Relaxed structures from a DFT study of these cases:
- an In vacancy with added 2 H near the interface of amorphous Al2O3 on amorphous In3GaZn2O8
- an In vacancy near the interface of amorphous Al2O3 on amorphous In3GaZn2O8

They can include metastable forms and reference structures, such as a clean host or a free molecule. Learned potentials proposed many of the starting structures, and made any amorphous part.

A periodic cell (Al52Ga10H2In29O158Zn20, charge +1), relaxed in r2SCAN:
271
Lattice="11 0 0 0 11 0 0 0 26.1985" pbc="T T T"
O 7.516 9.452 0.247
O 0.347 10.126 0.201
In 8.301 3.503 0.302
In 2.533 3.777 0.607
O 5.579 7.11 0.626
Zn 6.882 0.201 0.849
Zn 3.546 0.405 0.776
O 9.24 5.187 1.001
Ga 5.727 5.221 1.063
In 3.502 7.475 1.106
In 9.389 9.171 1.081
O 5.942 3.183 1.167
O 1.35 7.782 1.186
O 3.844 5.228 1.433
In 0.09 6.088 1.407
Zn 0.038 2.519 1.57
O 9.174 2.278 1.714
O 3.269 9.73 1.737
O 3.272 2.095 1.932
Zn 1.331 9.759 1.948
O 1.027 4.04 2.288
O 9.405 7.535 2.403
O 5.82 0.154 2.48
O 0.853 0.867 2.541
O 8.802 10.591 2.544
Zn 8.439 5.763 2.672
In 5.292 2.171 2.836
O 6.512 5.621 2.794
O 3.95 7.318 3.179
Ga 10.296 0.193 3.427
Zn 4.071 5.23 3.421
Ga 2.301 1.614 3.482
Zn 8.825 2.81 3.505
O 0.544 6.581 3.625
O 0.188 9.518 3.604
In 4.271 9.545 3.565
O 7.129 2.048 3.974
O 9.405 4.569 4.032
Ga 10.16 7.797 4.096
In 7.239 10.769 4.156
O 3.551 0.474 4.291
O 4.68 3.593 4.267
In 0.616 4.504 4.322
Zn 2.295 7.196 4.266
O 6.123 8.997 4.257
In 6.358 6.939 4.536
O 10.036 1.58 4.569
O 2.615 5.361 4.837
O 1.747 2.644 4.918
O 8.493 7.183 4.997
O 2.867 8.826 5.19
Zn 1.1 9.597 5.353
O 8.825 10.229 5.54
In 6.309 2.972 5.672
O 6.81 5.093 5.837
O 10.797 8.179 5.892
O 6.345 0.578 6.022
Zn 4.318 0.583 6.057
In 8.936 5.082 6.058
In 3.158 3.94 6.163
O 5.016 7 6.169
O 0.081 4.923 6.332
In 9.207 1.088 6.416
Zn 1.147 1.707 6.577
O 4.522 2.445 6.675
O 8.135 3.005 6.762
In 8.819 8.465 6.774
O 1.093 10.764 6.858
Zn 0.359 6.66 7.052
In 3.8 8.329 7.073
Zn 5.787 5.727 7.375
O 10.55 2.116 7.575
O 4.316 10.341 7.615
O 9.308 6.518 7.655
O 2.129 2.947 7.768
O 1.735 7.86 7.88
O 7.126 8.83 7.907
In 6.451 10.836 8.009
O 4.197 4.822 8.139
Ga 0.93 9.572 8.219
O 8.446 0.488 8.359
In 4.065 2.717 8.736
In 8.089 2.571 8.826
O 6.08 1.874 8.949
O 10.215 9.264 8.887
In 0.412 3.221 9.092
O 6.535 5.952 9.215
O 4.261 7.994 9.221
Zn 8.597 5.709 9.26
O 9.382 3.984 9.673
In 6.572 8.088 9.769
O 1.865 9.793 9.83
In 3.995 10.162 9.807
O 3.393 1.168 9.947
Zn 2.294 7.688 9.869
In 4.657 5.53 10.128
In 9.435 0.057 10.166
O 10.909 1.488 10.337
O 6.06 10.138 10.258
O 1.862 3.981 10.391
O 8.606 7.279 10.444
Ga 10.228 8.127 10.406
Zn 1.593 0.669 10.554
O 4.655 3.502 10.742
O 0.618 6.991 10.652
O 8.065 1.625 10.856
Zn 6.018 1.831 10.913
O 3.217 6.552 11.308
Ga 3.019 3.012 11.608
O 9.994 9.585 11.587
O 6.167 7.228 11.72
In 9.245 2.897 11.945
In 1.333 5.424 11.95
Zn 8.054 6.429 12.15
O 3.636 10.149 12.128
H 3.576 6.907 12.167
H 3.314 0.082 12.261
O 2.194 1.473 12.269
O 10.866 3.962 12.436
O 7.973 4.574 12.511
O 5.434 1.264 12.609
Zn 5.666 10.312 12.608
O 5.892 8.293 12.71
O 2.889 4.284 12.894
O 10.086 1.347 13.293
Ga 9.984 9.056 13.368
O 8.69 7.708 13.454
Ga 0.929 1.367 13.609
In 2.591 9.119 13.645
O 0.634 8.29 13.765
Zn 4.05 5.2 14.033
O 3.483 7.243 13.975
Ga 5.834 2.199 14.117
O 5.689 4.047 14.14
O 0.811 5.637 14.06
Al 10.963 4.138 14.186
Al 7.549 4.27 14.211
O 7.691 2.447 14.33
O 1.483 10.824 14.423
O 6.285 10.246 14.518
In 7.028 8.285 14.572
O 0.928 2.797 14.765
O 9.488 9.978 14.878
O 9.402 4.466 14.959
Al 0.705 7.038 15.029
In 9.123 1.105 15.191
O 7.296 5.748 15.321
O 3.07 9.237 15.701
O 5.219 1.534 15.774
O 10.153 7.218 15.892
Al 3.638 7.512 15.887
O 4.054 5.675 15.987
Al 8.978 5.889 15.978
O 5.587 7.596 15.972
Al 6.088 10.977 16.116
O 1.911 6.788 16.249
Al 1.822 10.425 16.17
Al 9.729 8.942 16.33
O 2.939 3.418 16.406
Al 5.78 5.77 16.423
Al 1.234 2.577 16.55
O 8.032 8.477 16.595
O 7.731 0.393 16.683
O 10.357 2.001 16.703
Al 2.387 5.089 16.703
O 2.01 1.021 16.835
Al 4.514 2.791 16.896
O 0.31 9.634 16.9
O 0.579 4.259 17.053
O 5.765 4.078 17.184
O 5.475 9.82 17.324
Al 9.776 3.503 17.458
O 8.862 5.067 17.524
Al 6.515 8.246 17.48
O 8.038 2.797 17.868
O 3.862 7.701 17.877
O 6.621 6.343 17.968
Al 7.257 4.358 18.138
O 2.596 10.183 18.211
Al 7.876 1.123 18.299
Al 4.101 9.362 18.339
O 4.221 1.898 18.378
O 2.517 5.252 18.46
Al 0.839 9.56 18.642
Al 2.531 1.044 18.667
O 1.403 2.501 18.749
Al 2.696 6.915 18.939
Al 1.085 4.318 19.088
O 6.466 0.519 19.189
O 10.18 3.433 19.247
O 1.306 7.941 19.157
O 6.801 8.515 19.23
O 10.134 9.04 19.242
O 9.308 0.793 19.316
O 0.779 0.145 19.543
Al 10.867 1.776 19.517
O 0.007 5.693 19.493
Al 7.193 6.782 19.679
Al 5.05 1.481 19.922
O 7.485 4.688 19.887
Al 10.649 7.395 19.913
Al 9.406 5 20.022
O 8.897 6.776 20.046
O 4.525 9.335 20.141
Al 6.369 9.951 20.31
Al 9.459 10.287 20.256
O 3.338 0.841 20.377
O 3.419 6.752 20.536
O 5.858 2.809 20.917
O 1.834 4.253 20.873
O 5.91 6.366 20.854
O 7.962 10.158 21.095
O 0.423 1.859 21.256
Al 6.083 4.618 21.298
Al 4.801 7.738 21.288
Al 0.934 0.148 21.439
O 5.539 0.332 21.41
Al 3.771 10.451 21.49
Al 2.925 5.456 21.61
O 0.133 7.401 21.631
O 2.061 9.796 21.556
O 9.748 4.645 21.733
O 10.399 10.357 21.73
O 6.156 8.737 21.966
Al 1.364 3.049 22.074
O 4.341 4.543 22.192
Al 6.401 1.686 22.252
Al 1.688 8.123 22.395
Al 0.133 5.738 22.555
O 3.616 8.252 22.581
O 8.095 2.128 22.69
Al 7.553 9.476 22.669
O 7.132 4.76 22.811
O 1.91 6.285 22.78
Al 8.69 3.855 22.907
O 2.759 2.359 22.972
O 0.68 4.035 23.302
O 3.939 10.868 23.325
O 0.967 0.391 23.445
Al 10.462 9.975 23.439
Al 4.105 3.375 23.509
O 8.992 8.845 23.489
O 7.011 10.954 23.645
O 5.549 2.346 23.681
Al 2.607 0.834 23.882
O 0.743 8.777 23.875
O 10.129 5.937 23.994
O 5.005 6.388 24.078
Al 8.319 1.196 24.235
Al 6.547 5.697 24.228
Al 4.115 7.842 24.206
Al 5.356 10.727 24.387
Al 9.296 7.357 24.481
O 9.775 0.272 24.57
O 9.268 3.493 24.553
O 7.574 7.045 24.832
O 5.354 9.024 24.828
Al 10.965 4.083 24.895
O 3.984 3.385 25.289
Al 0.457 0.701 25.353
O 2.803 8.025 25.357
O 2.285 0.737 25.57
Al 5.653 2.573 25.606
O 6.563 4.545 25.573
Al 1.012 8.434 25.645
O 7.417 1.742 25.662
O 5.144 0.733 25.844
O 0.342 2.448 25.809
Al 6.544 8.147 25.815
O 10.247 7.824 25.883
O 1.028 5.029 25.977

A periodic cell (Al52Ga10H2In29O158Zn20, charge +1), relaxed in r2SCAN:
271
Lattice="11 0 0 0 11 0 0 0 26.1985" pbc="T T T"
O 0.359 10.137 0.212
In 8.306 3.506 0.306
O 7.52 9.453 0.258
In 2.541 3.767 0.616
O 5.583 7.116 0.632
Zn 6.877 0.203 0.835
Zn 3.553 0.397 0.78
O 9.258 5.183 1.007
Ga 5.737 5.229 1.064
In 3.504 7.472 1.105
In 9.397 9.175 1.087
O 5.958 3.185 1.17
O 1.354 7.79 1.188
O 3.856 5.221 1.441
In 0.104 6.09 1.415
Zn 0.045 2.496 1.581
O 9.177 2.271 1.711
O 3.286 9.724 1.744
O 3.297 2.081 1.946
Zn 1.346 9.762 1.956
O 1.049 4.008 2.3
O 9.44 7.531 2.408
O 5.843 0.148 2.485
O 0.871 0.851 2.561
O 8.837 10.578 2.567
Zn 8.459 5.761 2.675
In 5.32 2.164 2.836
O 6.531 5.621 2.794
O 3.961 7.306 3.179
Zn 4.09 5.213 3.427
Ga 10.323 0.169 3.467
Ga 2.327 1.596 3.493
Zn 8.846 2.801 3.502
O 0.577 6.558 3.625
O 0.23 9.504 3.636
In 4.286 9.522 3.573
O 7.157 2.031 3.991
O 9.432 4.559 4.032
Ga 10.204 7.784 4.098
In 7.26 10.751 4.152
O 3.561 0.443 4.311
O 4.704 3.575 4.274
In 0.644 4.48 4.329
Zn 2.324 7.173 4.285
O 6.146 8.981 4.252
In 6.385 6.93 4.543
O 10.067 1.586 4.577
O 1.78 2.618 4.94
O 2.642 5.334 4.852
O 8.532 7.172 4.997
O 2.903 8.796 5.211
Zn 1.142 9.576 5.388
O 8.873 10.228 5.528
In 6.322 2.963 5.671
O 6.84 5.079 5.815
O 10.847 8.147 5.902
O 6.361 0.545 6.03
In 8.968 5.088 6.049
Zn 4.331 0.556 6.075
In 3.175 3.918 6.192
O 5.031 6.982 6.172
O 0.115 4.897 6.339
In 9.197 1.097 6.405
Zn 1.188 1.645 6.569
O 4.545 2.418 6.692
O 8.151 3.006 6.779
In 8.876 8.457 6.765
O 1.225 10.715 6.914
Zn 0.4 6.634 7.082
In 3.823 8.303 7.1
Zn 5.793 5.683 7.351
O 10.595 2.025 7.578
O 9.364 6.501 7.658
O 4.312 10.325 7.661
O 2.161 2.878 7.799
O 1.791 7.826 7.93
O 7.162 8.784 7.853
In 6.463 10.784 8.008
O 4.207 4.785 8.135
O 8.435 0.499 8.345
Ga 1.013 9.537 8.281
In 8.044 2.57 8.829
In 4.086 2.69 8.762
O 10.26 9.264 8.86
O 6.066 1.841 8.988
In 0.446 3.106 9.102
O 6.589 5.891 9.145
Zn 8.63 5.67 9.23
O 4.311 7.94 9.258
O 9.416 3.93 9.677
In 6.583 8.024 9.713
Zn 2.366 7.559 9.939
O 1.939 9.759 9.919
In 4.058 10.136 9.86
In 9.406 0.04 10.122
O 3.445 1.177 10.132
In 4.694 5.539 10.143
O 6.131 10.075 10.15
O 10.912 1.429 10.39
O 8.579 7.265 10.409
Ga 10.209 8.12 10.373
O 1.905 3.762 10.471
O 0.561 6.933 10.543
Zn 1.591 0.575 10.682
O 4.702 3.501 10.763
O 8.037 1.62 10.876
Zn 6.056 1.934 10.985
O 3.155 6.318 11.316
O 9.957 9.599 11.526
Ga 3.139 2.778 11.596
O 6.061 6.819 11.608
In 1.313 5.359 11.785
In 9.297 2.888 11.876
Zn 8.026 6.376 12.087
O 4.017 9.557 12.199
H 4.446 8.654 12.326
O 2.168 1.375 12.382
O 10.899 3.956 12.425
O 8.023 4.532 12.481
O 5.262 1.601 12.734
O 5.436 7.311 12.865
O 3.119 4.095 13.028
Zn 5.307 10.755 13.047
O 8.466 7.866 13.247
O 10.038 1.417 13.329
Ga 9.861 9.096 13.318
Zn 3.883 5.957 13.38
O 0.537 8.388 13.599
Ga 0.855 1.418 13.652
In 2.419 9.387 13.658
H 2.731 3.751 13.853
O 0.946 5.641 13.941
O 2.931 7.447 14.13
Al 10.997 4.213 14.164
Al 7.708 4.343 14.212
Ga 5.809 2.459 14.282
O 5.791 4.307 14.345
O 7.669 2.522 14.386
In 6.922 8.17 14.546
O 6.237 10.191 14.565
O 1.346 10.911 14.559
O 1.007 2.893 14.743
Al 0.923 7.122 14.839
O 9.429 10.018 14.849
O 9.459 4.557 14.924
In 9.079 1.13 15.218
O 7.406 5.88 15.227
O 3.864 5.705 15.744
O 10.233 7.29 15.663
O 3.064 9.356 15.73
O 5.195 1.56 15.817
Al 5.623 5.502 15.84
O 5.503 7.476 15.905
Al 9.046 6.016 15.963
Al 3.519 7.556 15.96
Al 6.073 10.975 16.174
O 1.793 6.847 16.35
Al 9.731 8.934 16.25
Al 1.796 10.464 16.294
O 2.913 3.439 16.432
O 8.036 8.377 16.535
Al 1.21 2.628 16.573
O 7.706 0.431 16.705
O 10.33 2.08 16.653
Al 2.35 5.136 16.67
O 1.972 1.077 16.895
O 0.256 9.665 16.939
Al 4.466 2.824 16.959
O 5.704 4.144 17.087
O 0.561 4.294 17.054
O 5.474 9.752 17.297
Al 9.732 3.562 17.459
O 8.881 5.145 17.471
Al 6.498 8.094 17.459
O 7.971 2.902 17.831
O 3.816 7.721 17.865
O 6.67 6.353 18.036
Al 7.198 4.548 18.073
O 2.568 10.207 18.223
Al 7.837 1.224 18.308
Al 4.088 9.376 18.331
O 4.183 1.939 18.43
O 2.511 5.269 18.444
Al 2.486 1.078 18.72
Al 0.793 9.575 18.684
O 1.369 2.545 18.787
Al 2.663 6.928 18.939
Al 1.075 4.361 19.087
O 6.427 0.559 19.164
O 10.135 3.467 19.241
O 1.289 7.968 19.2
O 6.793 8.543 19.211
O 9.277 0.853 19.314
O 10.116 9.065 19.3
Al 10.836 1.828 19.549
O 10.987 5.718 19.507
O 0.753 0.184 19.559
Al 7.197 6.827 19.711
O 7.483 4.698 19.882
Al 5.027 1.503 19.956
Al 9.38 5.017 20.048
Al 10.63 7.417 19.956
O 8.892 6.799 20.118
O 4.508 9.357 20.129
Al 6.357 9.971 20.281
Al 9.438 10.345 20.263
O 3.307 0.858 20.412
O 3.419 6.77 20.527
O 5.856 2.819 20.935
O 1.829 4.288 20.882
O 5.914 6.387 20.883
O 7.938 10.205 21.087
O 0.406 1.895 21.28
Al 6.104 4.633 21.287
Al 4.799 7.755 21.277
O 5.525 0.346 21.407
Al 0.921 0.181 21.465
Al 3.756 10.45 21.502
Al 2.935 5.479 21.615
O 2.037 9.812 21.564
O 0.127 7.414 21.665
O 10.373 10.408 21.746
O 9.759 4.648 21.751
O 6.148 8.761 21.953
Al 1.369 3.079 22.082
O 4.346 4.56 22.195
Al 6.404 1.689 22.26
Al 1.684 8.143 22.403
Al 0.144 5.749 22.573
O 3.62 8.283 22.575
O 8.099 2.136 22.695
Al 7.546 9.495 22.654
O 7.139 4.767 22.817
O 1.925 6.31 22.791
Al 8.694 3.861 22.916
O 2.764 2.381 22.976
O 0.698 4.059 23.322
O 3.935 10.882 23.331
Al 10.448 9.985 23.444
O 0.971 0.417 23.453
Al 4.113 3.393 23.511
O 8.981 8.856 23.481
O 7.008 10.97 23.64
O 5.551 2.353 23.689
Al 2.612 0.86 23.889
O 0.741 8.802 23.883
O 10.137 5.946 24.013
O 5.004 6.403 24.087
Al 8.325 1.205 24.238
Al 6.546 5.707 24.226
Al 4.115 7.857 24.202
Al 5.355 10.738 24.387
Al 9.295 7.369 24.479
O 9.777 0.276 24.583
O 9.277 3.496 24.561
O 7.576 7.052 24.836
O 5.358 9.035 24.828
Al 10.97 4.097 24.909
O 3.99 3.392 25.295
Al 0.463 0.709 25.357
O 2.805 8.039 25.357
O 2.293 0.751 25.577
Al 5.658 2.58 25.607
O 6.566 4.554 25.576
Al 1.014 8.45 25.649
O 7.42 1.747 25.663
O 5.149 0.737 25.849
O 0.35 2.455 25.819
Al 6.545 8.153 25.816
O 10.246 7.843 25.88
O 1.04 5.033 25.995

A periodic cell (Al52Ga10H2In29O158Zn20, charge +1), relaxed in r2SCAN:
271
Lattice="11 0 0 0 11 0 0 0 26.1985" pbc="T T T"
O 0.362 10.136 0.216
In 8.32 3.502 0.297
O 7.523 9.445 0.264
In 2.549 3.77 0.604
O 5.596 7.114 0.643
Zn 6.863 0.191 0.823
Zn 3.552 0.397 0.777
O 9.268 5.179 1.017
Ga 5.746 5.226 1.061
In 3.515 7.472 1.111
In 9.402 9.17 1.087
O 5.965 3.185 1.165
O 1.362 7.789 1.196
O 3.863 5.22 1.442
In 0.114 6.09 1.422
Zn 0.055 2.521 1.567
O 9.189 2.273 1.714
O 3.292 9.725 1.751
O 3.301 2.085 1.946
Zn 1.351 9.758 1.954
O 1.055 4.028 2.306
O 9.446 7.533 2.424
O 5.839 0.151 2.485
O 0.875 0.868 2.545
O 8.843 10.574 2.573
Zn 8.46 5.767 2.673
In 5.329 2.168 2.825
O 6.535 5.616 2.802
O 3.968 7.306 3.189
Ga 10.337 0.19 3.439
Zn 4.091 5.206 3.423
Ga 2.325 1.609 3.489
Zn 8.855 2.813 3.499
O 0.233 9.519 3.642
In 4.29 9.528 3.581
O 0.588 6.574 3.65
O 7.17 2.034 3.986
O 9.435 4.568 4.042
Ga 10.209 7.794 4.115
In 7.265 10.751 4.137
O 6.157 8.978 4.234
O 3.517 0.429 4.326
O 4.699 3.562 4.269
In 0.647 4.494 4.336
Zn 2.341 7.179 4.309
In 6.384 6.935 4.546
O 10.071 1.584 4.576
O 1.774 2.627 4.941
O 2.656 5.339 4.86
O 8.534 7.184 5.022
O 2.935 8.796 5.243
Zn 1.169 9.58 5.371
O 8.824 10.235 5.575
In 6.315 2.962 5.655
O 6.833 5.075 5.805
O 10.856 8.166 5.922
O 6.291 0.54 5.974
Zn 4.269 0.573 6.092
In 8.961 5.105 6.052
In 3.163 3.925 6.206
O 5.081 7.035 6.221
In 9.202 1.113 6.401
O 0.112 4.901 6.353
Zn 1.19 1.642 6.569
O 4.546 2.43 6.702
O 8.134 2.995 6.792
In 8.877 8.466 6.798
O 1.27 10.713 6.898
Zn 0.41 6.641 7.091
In 3.853 8.344 7.147
Zn 5.779 5.656 7.343
O 10.606 1.958 7.617
O 9.356 6.504 7.67
O 2.147 2.885 7.792
O 4.324 10.372 7.75
O 1.824 7.827 7.947
O 7.162 8.813 7.925
In 6.447 10.799 7.925
O 4.188 4.792 8.139
O 8.4 0.498 8.334
Ga 1.013 9.533 8.255
In 7.998 2.555 8.849
In 4.073 2.685 8.766
O 10.243 9.252 8.816
O 6.038 1.799 9.039
In 0.441 3.111 9.108
O 6.586 5.824 9.134
Zn 8.647 5.633 9.236
O 4.383 8.043 9.306
O 9.396 3.89 9.67
In 6.595 7.922 9.719
O 1.867 9.766 9.91
In 9.491 0.045 10.04
Zn 2.343 7.609 9.972
In 4 10.165 10.001
O 3.397 1.218 10.123
In 4.671 5.543 10.151
O 6.205 10.051 10.228
O 10.917 1.455 10.42
O 1.895 3.816 10.447
O 8.571 7.227 10.408
Ga 10.183 8.118 10.359
O 0.528 6.929 10.517
Zn 1.59 0.566 10.752
O 4.687 3.522 10.768
H 6.72 10.631 10.807
O 8.01 1.554 10.891
Zn 6.056 2.086 11.071
O 3.125 6.349 11.276
O 9.908 9.6 11.489
Ga 3.099 2.827 11.59
O 6.079 6.736 11.61
In 1.284 5.381 11.79
In 9.299 2.818 11.907
Zn 8.043 6.328 12.117
O 3.817 9.876 12.106
O 2.128 1.471 12.385
O 10.878 3.949 12.415
O 8.014 4.477 12.485
O 5.293 1.59 12.769
O 5.532 7.139 12.932
O 3.114 4.163 12.999
O 8.463 7.863 13.22
Zn 5.1 10.721 13.163
O 10.05 1.384 13.343
Zn 3.898 6.018 13.33
Ga 9.864 9.09 13.299
O 0.536 8.382 13.551
In 2.45 9.361 13.564
Ga 0.865 1.415 13.689
H 2.766 3.82 13.84
O 0.915 5.643 13.921
O 2.88 7.422 14.13
Al 10.985 4.208 14.158
Al 7.713 4.316 14.232
Ga 5.84 2.419 14.313
O 7.701 2.494 14.402
O 5.812 4.26 14.376
In 6.905 8.161 14.516
O 1.359 10.884 14.527
O 6.223 10.194 14.567
O 0.992 2.901 14.763
Al 0.951 7.13 14.813
O 9.425 10.002 14.836
O 9.458 4.545 14.938
In 9.095 1.105 15.236
O 7.41 5.866 15.227
O 10.245 7.284 15.639
O 3.865 5.698 15.742
O 3.08 9.344 15.696
O 5.207 1.543 15.847
Al 5.621 5.484 15.823
Al 3.517 7.548 15.95
O 5.506 7.466 15.896
Al 9.045 6.025 15.964
Al 9.739 8.917 16.232
Al 1.806 10.448 16.246
Al 6.083 10.958 16.184
O 1.79 6.835 16.348
O 2.914 3.429 16.438
O 8.047 8.348 16.522
Al 1.214 2.618 16.59
O 7.717 0.409 16.717
O 10.334 2.065 16.674
Al 2.359 5.131 16.667
O 1.975 1.056 16.877
O 0.266 9.653 16.918
Al 4.47 2.821 16.966
O 5.701 4.145 17.1
O 0.561 4.286 17.073
O 5.485 9.735 17.304
Al 6.507 8.081 17.449
Al 9.736 3.563 17.455
O 8.887 5.149 17.477
O 7.974 2.901 17.828
O 3.817 7.712 17.859
O 6.677 6.352 18.045
Al 7.201 4.549 18.072
O 2.579 10.195 18.219
Al 7.842 1.223 18.308
Al 4.095 9.362 18.328
O 4.179 1.931 18.434
O 2.516 5.26 18.443
Al 2.489 1.059 18.705
Al 0.8 9.566 18.66
O 1.373 2.53 18.771
Al 2.664 6.921 18.931
Al 1.074 4.354 19.073
O 6.43 0.558 19.168
O 10.14 3.462 19.242
O 1.293 7.963 19.197
O 6.806 8.543 19.208
O 9.278 0.85 19.318
O 10.121 9.06 19.289
O 0.757 0.172 19.546
Al 10.84 1.82 19.536
O 10.994 5.713 19.517
Al 7.205 6.831 19.712
O 7.489 4.689 19.886
Al 5.024 1.497 19.954
Al 9.384 5.013 20.046
Al 10.635 7.414 19.952
O 8.898 6.795 20.122
O 4.517 9.35 20.131
Al 6.365 9.969 20.275
Al 9.444 10.336 20.256
O 3.305 0.848 20.413
O 3.424 6.766 20.521
O 5.855 2.816 20.934
O 1.837 4.276 20.873
O 5.922 6.385 20.884
O 7.945 10.198 21.087
O 0.416 1.885 21.27
Al 6.112 4.63 21.279
Al 4.804 7.751 21.273
Al 0.931 0.171 21.441
O 5.529 0.341 21.409
Al 3.762 10.444 21.499
Al 2.94 5.471 21.602
O 2.045 9.804 21.567
O 0.13 7.413 21.665
O 10.383 10.401 21.739
O 9.759 4.647 21.754
O 6.154 8.752 21.959
Al 1.376 3.07 22.073
O 4.352 4.559 22.195
Al 6.404 1.69 22.253
Al 1.69 8.134 22.4
Al 0.151 5.744 22.56
O 3.626 8.271 22.578
O 8.101 2.124 22.7
Al 7.556 9.484 22.651
O 7.141 4.757 22.815
O 1.931 6.302 22.78
Al 8.694 3.848 22.911
O 2.768 2.372 22.974
O 0.706 4.053 23.313
O 3.936 10.872 23.333
Al 10.465 9.987 23.439
O 0.969 0.408 23.458
Al 4.117 3.388 23.505
O 8.995 8.852 23.481
O 7.013 10.95 23.648
O 5.556 2.347 23.687
Al 2.612 0.851 23.885
O 0.748 8.794 23.886
O 10.171 5.946 24.022
O 5.013 6.396 24.108
Al 8.319 1.18 24.236
Al 6.557 5.701 24.223
Al 4.119 7.848 24.204
Al 5.356 10.727 24.383
Al 9.312 7.367 24.477
O 9.779 0.271 24.586
O 9.281 3.515 24.559
O 7.59 7.046 24.832
O 5.359 9.027 24.836
Al 10.973 4.124 24.895
O 3.999 3.391 25.292
Al 0.464 0.714 25.355
O 2.812 8.031 25.364
O 2.295 0.754 25.577
Al 5.666 2.578 25.6
O 6.58 4.552 25.577
Al 1.02 8.445 25.65
O 7.426 1.743 25.662
O 5.154 0.731 25.848
O 0.353 2.465 25.812
Al 6.553 8.143 25.812
O 10.254 7.836 25.889
O 1.05 5.038 25.996
